Relaxed structures from a DFT study of interstitial C near the interface of SiO2 on 4H-SiC(1-100)

They can include metastable forms and reference structures, such as a clean host or a free molecule. Learned potentials proposed many of the starting structures, and made any amorphous part.

A periodic cell (C81H4O69Si112, charge +2), relaxed in r2SCAN:
266
Lattice="12.3112 0 0 0 10.0772 0 -0.1149 0.7693 25.09" pbc="T T T"
C 4.609 7.212 0.145
Si 7.628 5.186 0.182
Si 4.535 5.298 0.165
C 7.762 7.091 0.197
C 1.495 7.202 0.235
H 3.041 10.052 0.165
Si 10.756 5.166 0.341
Si 1.486 5.312 0.304
C 10.745 7.058 0.367
Si 6.166 7.795 1.04
Si 6.101 2.715 1.128
Si 12.301 2.674 1.148
Si 3.034 2.806 1.118
C 6.08 4.599 1.053
C 9.159 4.565 1.127
Si 3.061 7.786 1.116
Si 9.19 2.721 1.217
C -0.004 4.559 1.171
C 3.041 4.699 1.182
Si 9.216 7.783 1.187
Si 12.286 7.784 1.17
C 3.048 9.655 1.19
C 6.171 9.678 1.151
C 9.197 9.678 1.169
C 12.239 9.662 1.184
Si 1.502 0.22 2.026
Si 4.599 0.229 2.007
C 1.533 2.112 2.029
C 4.558 2.126 2.004
Si 7.67 0.214 2.073
Si 10.728 0.211 2.08
C 7.639 2.11 2.064
C 10.749 2.105 2.067
Si 6.115 5.243 2.866
Si 9.186 5.238 2.906
Si 12.288 5.227 2.938
Si 3.051 5.277 2.938
C 6.152 7.142 2.85
C 9.21 7.134 2.945
C 12.29 7.128 2.938
C 3.059 7.165 2.915
Si 1.517 2.735 3.805
Si 4.576 2.738 3.788
Si 7.657 2.733 3.817
Si 10.746 2.73 3.822
C 1.516 4.624 3.842
C 4.59 4.628 3.807
C 7.65 4.621 3.802
C 10.734 4.617 3.816
Si 1.517 7.775 3.809
Si 4.608 7.78 3.768
Si 7.667 7.762 3.798
Si 10.752 7.758 3.821
C 10.739 9.647 3.846
C 1.503 9.662 3.815
C 4.6 9.668 3.799
C 7.674 9.65 3.84
Si 3.051 0.214 4.678
Si 6.13 0.216 4.687
Si 9.208 0.209 4.717
Si 12.281 0.213 4.703
C 3.048 2.11 4.699
C 6.118 2.109 4.69
C 9.205 2.106 4.716
C 12.285 2.11 4.71
Si 1.508 5.255 5.607
Si 4.593 5.257 5.574
Si 7.664 5.254 5.577
Si 10.741 5.252 5.588
C 1.514 7.15 5.607
C 7.67 7.146 5.592
C 10.749 7.143 5.606
C 4.601 7.153 5.572
Si 6.131 2.736 6.447
Si 3.044 2.738 6.459
Si 9.214 2.734 6.48
Si 12.275 2.737 6.473
C 3.056 4.628 6.501
C 6.123 4.623 6.471
C 9.209 4.623 6.486
C 12.273 4.626 6.506
Si -0.031 7.771 6.486
Si 3.061 7.774 6.463
Si 6.135 7.775 6.459
Si 9.213 7.77 6.477
C 3.047 9.663 6.472
C 6.137 9.661 6.473
C 9.218 9.658 6.501
C 12.277 9.658 6.49
C 4.592 2.113 7.328
Si 1.499 10.297 7.343
Si 4.595 10.296 7.318
Si 7.679 10.294 7.349
C 1.498 2.113 7.36
C 7.668 2.108 7.355
C 10.753 2.117 7.402
Si 10.752 10.296 7.386
Si 6.13 5.255 8.23
Si 3.055 5.254 8.277
Si 9.216 5.254 8.257
Si 12.263 5.255 8.283
C 6.145 7.148 8.256
C 9.218 7.148 8.267
C 12.271 7.147 8.289
C 3.062 7.151 8.275
Si 1.477 2.742 9.115
Si 7.678 2.739 9.111
Si 4.602 2.752 9.065
C 7.661 4.623 9.105
Si 1.505 7.77 9.128
Si 4.619 7.766 9.122
Si 7.688 7.769 9.139
C 1.486 9.658 9.14
C 4.599 9.653 9.107
C 7.694 9.656 9.141
Si 10.752 2.742 9.183
C 1.498 4.627 9.174
C 4.612 4.636 9.184
C 10.733 4.633 9.226
Si 10.732 7.776 9.181
C 10.757 9.665 9.181
C 3.054 2.105 9.903
Si 3.041 10.307 9.902
Si 6.149 10.303 9.931
C 6.113 2.101 9.962
C 9.198 2.109 10.034
Si 9.224 10.305 10.047
C -0.01 2.127 10.12
Si -0.031 10.302 10.081
Si 7.664 5.25 10.847
Si 1.488 5.25 10.944
C 1.501 7.144 10.938
C 7.698 7.148 10.93
Si 4.663 5.231 10.995
Si 10.724 5.28 11.031
C 4.657 7.137 10.971
C 10.716 7.172 11.004
Si 3.018 2.709 11.611
Si 6.111 2.71 11.708
Si 3.051 7.819 11.653
C 3.04 9.654 11.702
Si 9.221 2.713 11.804
C 3.059 4.596 11.798
C 9.127 4.587 11.799
Si -0.047 7.784 11.829
Si 6.216 7.799 11.816
C 6.163 9.675 11.75
C 9.22 9.717 11.842
Si -0.026 2.775 11.933
C 6.212 4.572 11.874
Si 9.187 7.838 11.883
C -0.023 9.643 11.893
C -0.027 4.671 11.954
Si 4.593 10.37 12.245
C 4.529 2.046 12.577
C 7.614 2.14 12.648
C 1.603 2.05 12.652
C 10.737 2.11 12.732
Si 1.544 10.241 12.69
Si 7.674 10.359 12.693
Si 10.755 10.316 12.808
O 8.695 4.964 13.171
O -0.034 7.124 13.33
C 3.672 7.519 13.414
O 6.416 7.525 13.444
O 8.995 7.585 13.515
Si 7.155 4.47 13.552
Si 3.057 5 13.584
Si 0.107 5.526 13.638
H 10.67 2.5 13.758
O 7.29 2.851 13.897
O 3.954 6.412 13.911
H 4.186 8.359 13.903
O 2.119 2.472 13.97
Si 3.774 2.494 14.201
O 1.628 5.317 14.199
O 1.855 9.674 14.19
O 7.591 9.733 14.193
O 4.051 4.077 14.434
Si 7.684 8.102 14.356
O 10.81 9.85 14.372
O 11.434 5.086 14.823
O 6.59 5.155 14.861
O 4.209 1.803 15.556
Si 1.758 9.013 15.693
O 2.782 7.736 15.763
O 7.63 7.804 15.932
O 0.231 8.541 15.909
Si 11.16 9.408 15.905
O 11.041 3.069 16.439
Si 11.358 4.656 16.393
Si 6.097 5.107 16.408
O 5.036 6.336 16.538
O 9.939 8.63 16.575
O 11.488 0.59 16.832
O 2.281 10.094 16.776
Si 4.218 2.72 16.941
O 5.499 3.677 16.883
Si 3.96 7.472 16.904
O 2.964 3.736 17.064
O 0.491 4.884 17.128
O 10.137 5.423 17.098
O 4.601 8.971 17.135
O 7.43 5.204 17.258
Si 8.496 8.328 17.257
Si 11.68 2.015 17.496
O 0.927 2.374 17.74
Si 3.577 10.101 17.784
Si 1.554 3.866 17.85
O 4.196 1.509 18.012
Si 8.803 5.492 18.025
O 7.771 9.622 17.954
O 3.177 7.065 18.253
O 8.659 7.104 18.335
O 11 2.155 18.94
O 8.897 4.337 19.166
O 3.138 9.542 19.231
O 1.842 4.306 19.37
Si 8.024 10.186 19.502
Si 3.31 7.965 19.61
O 9.597 9.756 19.591
O 7.902 1.765 19.791
O 4.82 7.737 20.121
Si 8.566 3.226 20.343
O 11.692 8.128 20.348
Si 11.281 2.146 20.544
O 2.088 7.552 20.54
O 7.01 9.292 20.454
Si 10.674 9.354 20.731
Si 1.217 4.317 20.871
O 0.219 3.053 21
O 11.544 10.696 21.021
O 9.911 2.772 21.129
O 0.376 5.701 21.057
Si 0.59 7.309 21.099
Si 6.107 8.047 21.057
O 6.931 6.658 21.233
O 7.788 4.168 21.448
O 2.447 4.141 21.941
O 9.664 8.985 21.93
Si 7.803 5.641 22.165
O 9.237 6.433 22.352
O 5.472 8.341 22.507
O 0.591 7.887 22.595
Si 9.363 7.905 23.061
O 2.927 8.971 23.102
Si 2.751 4.517 23.485
Si 1.398 8.801 23.636
Si 4.468 8.941 23.597
O 7.309 5.474 23.716
O 0.765 10.317 23.674
O 4.967 10.504 23.726
O 7.646 0.922 23.848
O 4.1 5.431 23.75
O 10.496 0.895 23.877
O 1.466 5.433 23.9
O 7.984 8.259 23.893
H 10.7 5.511 24.024
O 10.636 8.154 24.042
Si 6.169 1.137 24.538
Si 11.985 1.059 24.549
Si 9.071 1.231 24.584
O 2.865 3.274 24.568
O 5.956 2.746 24.742
O -0.087 2.678 24.761
O 9.081 2.852 24.808

A periodic cell (C81H4O69Si112), relaxed in r2SCAN:
266
Lattice="12.3112 0 0 0 10.0772 0 -0.1149 0.7693 25.09" pbc="T T T"
Si 7.636 5.179 0.18
Si 4.54 5.293 0.169
C 7.77 7.084 0.195
C 1.502 7.198 0.236
C 4.614 7.207 0.151
H 3.046 10.044 0.163
Si 10.763 5.16 0.343
Si 1.492 5.308 0.31
C 10.753 7.052 0.364
C 6.088 4.591 1.046
Si 6.174 7.787 1.045
Si 6.108 2.707 1.129
Si 3.039 2.798 1.121
C 9.167 4.557 1.122
Si 3.067 7.779 1.125
C 6.178 9.671 1.149
Si -0.004 2.667 1.151
Si 9.197 2.713 1.217
C 0.001 4.553 1.17
C 3.047 4.692 1.181
Si 9.224 7.774 1.188
Si 12.292 7.777 1.175
C 3.054 9.648 1.188
C 9.203 9.669 1.165
C 12.245 9.655 1.181
Si 1.509 0.212 2.03
Si 4.604 0.22 2.011
C 1.539 2.104 2.026
C 4.564 2.118 1.999
Si 7.677 0.206 2.077
Si 10.733 0.203 2.083
C 7.646 2.102 2.059
C 10.754 2.098 2.065
C 6.161 7.133 2.845
Si 6.123 5.234 2.869
Si 9.194 5.228 2.909
Si 12.295 5.218 2.944
Si 3.058 5.268 2.943
C -0.015 7.119 2.934
C 9.219 7.125 2.938
C 3.065 7.156 2.912
Si 1.524 2.725 3.81
Si 4.583 2.728 3.792
Si 7.664 2.722 3.821
Si 10.752 2.721 3.828
C 1.523 4.614 3.838
C 4.598 4.618 3.8
C 7.658 4.61 3.795
C 10.74 4.608 3.813
Si 10.758 7.749 3.826
Si 1.524 7.765 3.815
Si 4.615 7.77 3.773
Si 7.677 7.752 3.801
C 7.68 9.64 3.833
C 10.744 9.638 3.838
C 1.509 9.654 3.809
C 4.606 9.658 3.792
Si 3.058 0.203 4.684
Si 6.136 0.204 4.694
Si 9.214 0.198 4.723
Si 12.286 0.203 4.706
C -0.02 2.101 4.705
C 3.055 2.099 4.693
C 6.125 2.098 4.684
C 9.211 2.096 4.713
Si 1.517 5.245 5.613
Si 4.601 5.245 5.578
Si 7.673 5.242 5.58
Si 10.75 5.242 5.596
C 1.521 7.139 5.598
C 4.61 7.142 5.562
C 7.682 7.134 5.577
C 10.757 7.132 5.598
Si -0.026 2.727 6.481
Si 3.053 2.725 6.466
Si 6.135 2.721 6.453
Si 9.217 2.721 6.49
C -0.029 4.616 6.503
C 3.065 4.615 6.491
C 6.134 4.609 6.46
C 9.217 4.61 6.482
Si -0.023 7.761 6.49
Si 3.068 7.763 6.468
Si 6.148 7.762 6.458
Si 9.22 7.758 6.481
C -0.031 9.649 6.475
C 6.142 9.649 6.464
C 9.222 9.647 6.492
C 3.053 9.652 6.461
C 4.599 2.097 7.322
Si 1.503 10.284 7.345
Si 4.6 10.278 7.334
C 1.506 2.104 7.355
C 7.671 2.093 7.354
C 10.759 2.105 7.396
Si 7.68 10.276 7.359
Si 10.757 10.283 7.387
Si 6.139 5.242 8.229
C 6.163 7.134 8.226
Si -0.032 5.248 8.294
Si 3.071 5.243 8.28
Si 9.224 5.24 8.267
C -0.029 7.139 8.277
C 3.072 7.138 8.254
C 9.227 7.134 8.258
Si 1.496 2.737 9.127
Si 4.609 2.736 9.075
Si 7.669 2.717 9.127
C 7.668 4.602 9.098
Si 4.637 7.746 9.117
Si 1.523 7.764 9.134
Si 7.691 7.754 9.142
C 4.596 9.638 9.098
C 7.688 9.642 9.13
C 1.49 9.655 9.111
Si 10.761 2.729 9.189
C 1.513 4.619 9.169
C 4.627 4.616 9.163
C 10.745 4.62 9.224
Si 10.743 7.763 9.178
C 10.76 9.653 9.169
C 3.065 2.111 9.905
Si 3.04 10.31 9.922
C 6.111 2.076 9.97
C 9.204 2.092 10.024
Si 6.132 10.272 9.972
Si 9.218 10.285 10.039
C -0.002 2.12 10.111
Si -0.019 10.292 10.073
Si 7.664 5.224 10.851
C 1.533 7.139 10.922
C 4.679 7.119 10.891
C 7.707 7.12 10.921
Si 1.539 5.248 10.956
Si 4.671 5.232 10.983
Si 10.746 5.27 11.041
C 10.733 7.16 10.989
Si 3.063 2.673 11.646
Si 3.119 7.86 11.648
C 2.984 9.691 11.636
Si 6.063 2.635 11.745
C 6.161 9.644 11.729
Si 9.216 2.692 11.801
C 3.105 4.595 11.808
C 9.139 4.568 11.794
Si -0.014 7.779 11.806
Si 6.2 7.777 11.814
C 9.216 9.698 11.826
Si -0.004 2.774 11.934
C 6.212 4.527 11.866
Si 9.198 7.818 11.871
C -0.031 9.638 11.877
C 0.003 4.67 11.954
Si 4.541 10.066 12.538
C 4.522 1.94 12.645
C 7.617 2.107 12.643
C 1.604 2.055 12.662
C 10.743 2.1 12.714
Si 1.539 10.24 12.686
Si 7.647 10.32 12.671
Si 10.749 10.304 12.781
O 8.695 4.949 13.164
O -0.037 7.138 13.315
O 6.502 7.454 13.416
C 3.672 7.819 13.366
Si 7.149 4.448 13.536
O 9.056 7.577 13.515
Si 3.214 5.224 13.578
Si 0.193 5.551 13.624
H 10.671 2.483 13.742
O 4.111 6.577 13.804
O 7.315 2.831 13.894
O 2.099 2.496 13.98
H 3.135 8.324 14.124
Si 3.758 2.567 14.187
O 1.721 5.418 14.154
O 7.613 9.705 14.185
Si 7.712 8.074 14.326
O 1.694 9.758 14.253
O 4.066 4.15 14.435
O 10.783 9.859 14.36
O 11.518 5.111 14.823
O 6.627 5.118 14.877
O 4.15 1.87 15.569
Si 1.68 9.036 15.726
O 2.645 7.722 15.899
O 7.639 7.789 15.92
Si 11.12 9.447 15.892
O 0.159 8.551 15.972
Si 11.364 4.707 16.38
Si 6.074 5.116 16.394
O 11.025 3.125 16.453
O 5.016 6.348 16.525
O 9.902 8.697 16.6
O 11.456 0.644 16.805
O 2.226 10.123 16.804
Si 4.19 2.753 16.944
O 5.483 3.698 16.923
Si 3.921 7.468 16.898
O 2.956 3.792 17.102
O 10.114 5.468 17.058
O 4.555 8.978 17.125
O 0.467 4.933 17.178
Si 8.465 8.34 17.241
O 7.391 5.231 17.285
Si 11.669 2.056 17.481
O 0.912 2.415 17.744
Si 3.545 10.119 17.768
Si 1.541 3.906 17.86
O 4.161 1.528 18.015
Si 8.787 5.519 17.997
O 7.735 9.624 17.968
O 3.237 7.032 18.302
O 8.65 7.127 18.335
O 10.997 2.169 18.938
O 8.912 4.358 19.144
O 3.129 9.549 19.228
O 1.828 4.322 19.392
Si 8.015 10.201 19.496
Si 3.323 7.98 19.614
O 9.59 9.777 19.595
O 7.898 1.786 19.776
O 4.822 7.785 20.169
Si 8.568 3.248 20.314
O 11.698 8.147 20.348
Si 11.274 2.162 20.537
O 2.094 7.566 20.548
O 7.019 9.325 20.486
Si 10.672 9.368 20.725
Si 1.206 4.331 20.883
O 0.203 3.07 21.018
O 11.537 10.713 21.022
O 9.902 2.788 21.12
O 0.371 5.719 21.075
Si 0.598 7.326 21.097
Si 6.12 8.075 21.08
O 6.945 6.683 21.238
O 7.787 4.187 21.425
O 2.441 4.143 21.948
O 9.673 8.986 21.929
Si 7.812 5.652 22.156
O 9.252 6.433 22.345
O 5.505 8.344 22.545
O 0.595 7.9 22.596
Si 9.378 7.904 23.059
O 2.938 8.967 23.105
Si 2.752 4.518 23.49
Si 1.407 8.801 23.642
Si 4.475 8.94 23.613
O 4.104 5.43 23.749
O 7.323 5.474 23.707
O 0.777 10.319 23.675
O 4.965 10.508 23.731
O 7.651 0.915 23.846
O 10.503 0.89 23.875
O 1.468 5.436 23.901
O 8.001 8.254 23.891
H 10.709 5.509 24.024
O 10.651 8.148 24.038
Si 6.176 1.131 24.543
Si 11.991 1.054 24.553
Si 9.077 1.222 24.586
O 2.868 3.272 24.566
O 5.965 2.741 24.739
O -0.083 2.673 24.759
O 9.088 2.844 24.804

A periodic cell (C81H4O69Si112, charge -1, net moment 1 μB), relaxed in r2SCAN:
266
Lattice="12.3112 0 0 0 10.0772 0 -0.1149 0.7693 25.09" pbc="T T T"
C 4.626 7.2 0.147
Si 7.647 5.174 0.188
Si 4.549 5.286 0.164
C 7.782 7.078 0.197
C 1.511 7.195 0.229
H 3.059 10.038 0.156
Si 10.774 5.155 0.344
Si 1.501 5.305 0.309
C 10.764 7.047 0.363
C 6.096 4.586 1.044
Si 6.185 7.782 1.048
Si 0.006 2.663 1.149
Si 6.12 2.701 1.124
Si 3.049 2.794 1.113
C 9.178 4.552 1.12
Si 3.078 7.774 1.124
C 6.192 9.665 1.143
Si 9.209 2.708 1.21
C 0.012 4.549 1.169
C 3.057 4.688 1.175
Si 9.236 7.77 1.189
Si 12.302 7.773 1.177
C 3.066 9.643 1.181
C 9.216 9.664 1.155
C 12.255 9.652 1.176
Si 1.521 0.208 2.027
Si 4.617 0.215 2.007
C 1.55 2.1 2.017
C 4.575 2.114 1.988
C 7.66 2.097 2.05
Si 7.693 0.201 2.072
Si 10.742 0.198 2.08
C 10.763 2.093 2.057
C 6.173 7.129 2.845
Si -0.006 5.215 2.946
Si 6.134 5.229 2.871
Si 9.205 5.225 2.91
Si 3.069 5.264 2.943
C -0.003 7.116 2.934
C 9.232 7.12 2.937
C 3.077 7.152 2.91
Si 1.534 2.721 3.806
Si 4.596 2.723 3.787
Si 7.679 2.719 3.815
Si 10.76 2.717 3.823
C 1.534 4.611 3.834
C 4.609 4.614 3.797
C 7.67 4.607 3.791
C 10.749 4.605 3.809
Si 7.69 7.748 3.806
Si 10.77 7.745 3.832
Si 1.536 7.762 3.82
Si 4.628 7.766 3.778
C 1.52 9.65 3.801
C 7.7 9.636 3.823
C 10.751 9.633 3.831
C 4.622 9.655 3.783
Si -0.019 0.199 4.696
Si 3.071 0.2 4.677
Si 6.159 0.201 4.682
Si 9.227 0.193 4.731
C -0.014 2.097 4.689
C 3.068 2.096 4.679
C 6.143 2.095 4.668
C 9.222 2.092 4.711
Si 1.528 5.241 5.617
Si 4.613 5.241 5.583
Si 7.685 5.239 5.584
Si 10.757 5.239 5.597
C 1.534 7.137 5.601
C 4.623 7.139 5.564
C 7.695 7.13 5.582
C 10.768 7.128 5.603
Si 6.156 2.721 6.443
C 6.177 9.643 6.437
C 3.07 9.652 6.447
Si -0.022 2.725 6.469
Si 3.066 2.719 6.46
Si 9.23 2.716 6.497
C -0.025 4.614 6.492
C 3.075 4.611 6.488
C 6.148 4.609 6.458
C 9.226 4.606 6.482
Si -0.009 7.756 6.504
Si 3.082 7.761 6.482
Si 6.161 7.758 6.472
Si 9.232 7.755 6.496
C -0.03 9.642 6.453
C 9.236 9.643 6.504
C 1.502 2.099 7.321
C 4.629 2.097 7.29
Si 1.496 10.279 7.313
Si 4.644 10.276 7.294
C 7.683 2.09 7.355
C 10.773 2.099 7.394
Si 7.692 10.273 7.377
Si 10.777 10.277 7.401
Si 6.15 5.246 8.239
C 6.171 7.132 8.244
Si -0.03 5.249 8.29
Si 3.078 5.241 8.286
Si 9.231 5.235 8.275
C -0.011 7.135 8.293
C 3.087 7.132 8.264
C 9.238 7.132 8.272
Si 4.626 2.761 9.047
C 4.662 9.611 9.024
Si 7.677 2.709 9.137
Si 1.504 2.755 9.097
C 1.503 4.63 9.146
C 7.677 4.598 9.102
C 1.483 9.626 9.053
Si 10.782 2.718 9.198
C 4.642 4.633 9.161
C 10.751 4.611 9.216
Si 4.637 7.738 9.157
Si 1.554 7.75 9.176
Si 7.697 7.757 9.16
Si 10.764 7.761 9.197
C 7.693 9.645 9.157
C 10.796 9.651 9.188
C 3.079 2.124 9.737
Si 3.082 10.321 9.674
C 6.11 2.08 9.971
C 9.219 2.082 10.026
Si 6.118 10.272 10.016
Si 9.245 10.275 10.05
C 0.027 2.112 10.115
Si 0.043 10.284 10.11
Si 7.657 5.224 10.859
C 7.706 7.124 10.94
Si 1.555 5.206 10.956
Si 4.621 5.188 11.018
Si 10.751 5.256 11.034
C 1.582 7.145 10.977
C 4.671 7.128 10.959
C 10.753 7.152 11.005
C 3.04 10.273 11.397
Si 3.047 2.149 11.591
Si 6.059 2.655 11.747
Si 9.229 2.681 11.805
C 3.056 4.493 11.763
C 9.141 4.559 11.785
Si 0.022 7.766 11.835
Si 6.195 7.792 11.835
C 6.149 9.66 11.795
C 9.254 9.681 11.833
C 6.216 4.534 11.874
C -0.018 4.645 11.944
Si 9.207 7.804 11.878
C 0.04 9.626 11.932
Si 0.022 2.746 11.954
Si 3.165 7.625 11.969
C 3.139 9.38 12.533
C 7.624 2.104 12.636
C 4.575 2.009 12.702
C 10.75 2.073 12.725
Si 7.689 10.313 12.673
C 1.583 2.026 12.789
Si 10.784 10.272 12.806
Si 1.521 10.222 12.991
Si 4.762 10.221 12.981
O 8.707 4.933 13.159
O 3.408 6.761 13.343
O -0.03 7.105 13.34
Si 7.162 4.433 13.532
Si 3.003 5.199 13.462
O 6.413 7.483 13.466
O 9.004 7.533 13.512
Si 0.108 5.5 13.63
H 10.686 2.471 13.748
O 7.341 2.821 13.899
O 2.103 2.623 14.008
Si 3.757 2.75 14.151
O 1.571 5.219 14.231
O 7.7 9.7 14.191
Si 7.686 8.071 14.333
O 4.038 4.35 14.399
O 10.793 9.764 14.376
H 5.186 9.935 14.366
O 1.331 9.921 14.579
O 11.368 5.11 14.802
O 6.668 5.111 14.885
O 4.114 2.016 15.538
O 2.71 7.818 15.755
O 7.611 7.791 15.932
Si 1.604 9.011 15.874
Si 11.126 9.389 15.921
O 0.111 8.424 16.168
O 10.965 3.113 16.448
Si 11.275 4.703 16.359
Si 6.039 5.171 16.368
O 5.009 6.434 16.412
O 9.865 8.714 16.633
O 11.466 0.629 16.782
Si 3.937 7.568 16.803
Si 4.13 2.836 16.93
O 5.419 3.787 16.941
O 2.155 10.024 17.029
O 2.901 3.88 17.095
O 10.029 5.453 17.056
O 4.578 9.065 17.097
O 0.373 4.953 17.165
O 7.308 5.294 17.33
Si 8.432 8.344 17.251
Si 11.653 2.046 17.448
O 0.888 2.443 17.701
Si 1.477 3.948 17.828
Si 3.567 10.154 17.826
O 4.107 1.601 17.995
Si 8.723 5.533 18.012
O 7.699 9.628 17.979
O 3.23 7.137 18.208
O 8.622 7.142 18.362
O 10.998 2.151 18.92
O 8.852 4.355 19.148
O 3.319 9.585 19.329
O 1.771 4.349 19.368
Si 7.986 10.192 19.503
Si 3.365 7.979 19.586
O 9.564 9.781 19.605
O 7.865 1.775 19.794
O 4.839 7.648 20.158
Si 8.543 3.238 20.316
O 11.697 8.156 20.332
Si 11.266 2.16 20.516
O 2.093 7.575 20.477
O 6.992 9.301 20.485
Si 10.664 9.368 20.716
Si 1.186 4.342 20.871
O 0.185 3.078 21.012
O 11.527 10.714 21.015
O 9.892 2.782 21.097
O 0.367 5.737 21.079
Si 0.61 7.343 21.067
Si 6.117 8.03 21.069
O 6.976 6.665 21.248
O 7.785 4.164 21.452
O 2.428 4.15 21.933
O 9.677 8.967 21.925
Si 7.828 5.633 22.171
O 9.27 6.412 22.36
O 5.489 8.316 22.525
O 0.621 7.918 22.566
Si 9.39 7.89 23.06
O 2.95 8.97 23.104
Si 2.751 4.519 23.478
Si 1.419 8.803 23.637
Si 4.487 8.929 23.608
O 4.106 5.428 23.74
O 7.331 5.465 23.717
O 0.789 10.321 23.671
O 4.991 10.493 23.717
O 7.667 0.91 23.837
O 10.515 0.886 23.866
O 1.471 5.438 23.896
O 8.011 8.242 23.889
H 10.725 5.505 24.026
O 10.665 8.142 24.035
Si 6.192 1.123 24.539
Si 12.002 1.052 24.551
Si 9.091 1.218 24.581
O 2.872 3.273 24.552
O 5.978 2.733 24.731
O -0.075 2.671 24.753
O 9.1 2.84 24.795
